Relaxed crystal structures

Cm6WO12 (R-3), relaxed in r2SCAN:
{"group": "R-3", "cell": {"a": 10.067, "c": 9.625}, "sites": [["Cm", "18f", 0.0464, 0.257, 0.6457], ["W", "3a", 0, 0, 0], ["O", "18f", 0.0382, 0.1781, 0.8905], ["O", "18f", 0.0368, 0.2243, 0.4021]]}

CrCm6O12 (R-3), relaxed in r2SCAN:
{"group": "R-3", "cell": {"a": 9.884, "c": 9.474}, "sites": [["Cm", "18f", 0.0535, 0.2627, 0.6564], ["Cr", "3a", 0, 0, 0], ["O", "18f", 0.0427, 0.1898, 0.894], ["O", "18f", 0.0378, 0.2244, 0.402]]}

Y6PoO12 (R-3), relaxed in r2SCAN:
{"group": "R-3", "cell": {"a": 9.882, "c": 9.392}, "sites": [["Y", "18f", 0.0392, 0.2517, 0.6425], ["Po", "3a", 0, 0, 0], ["O", "18f", 0.0408, 0.1944, 0.8866], ["O", "18f", 0.0307, 0.2223, 0.3996]]}

Tl6UO12 (R-3), relaxed in PBEsol:
{"group": "R-3", "cell": {"a": 9.959, "c": 9.401}, "sites": [["Tl", "18f", 0.0348, 0.252, 0.6443], ["U", "3a", 0, 0, 0], ["O", "18f", 0.0198, 0.1835, 0.8787], ["O", "18f", 0.0181, 0.2194, 0.3958]]}
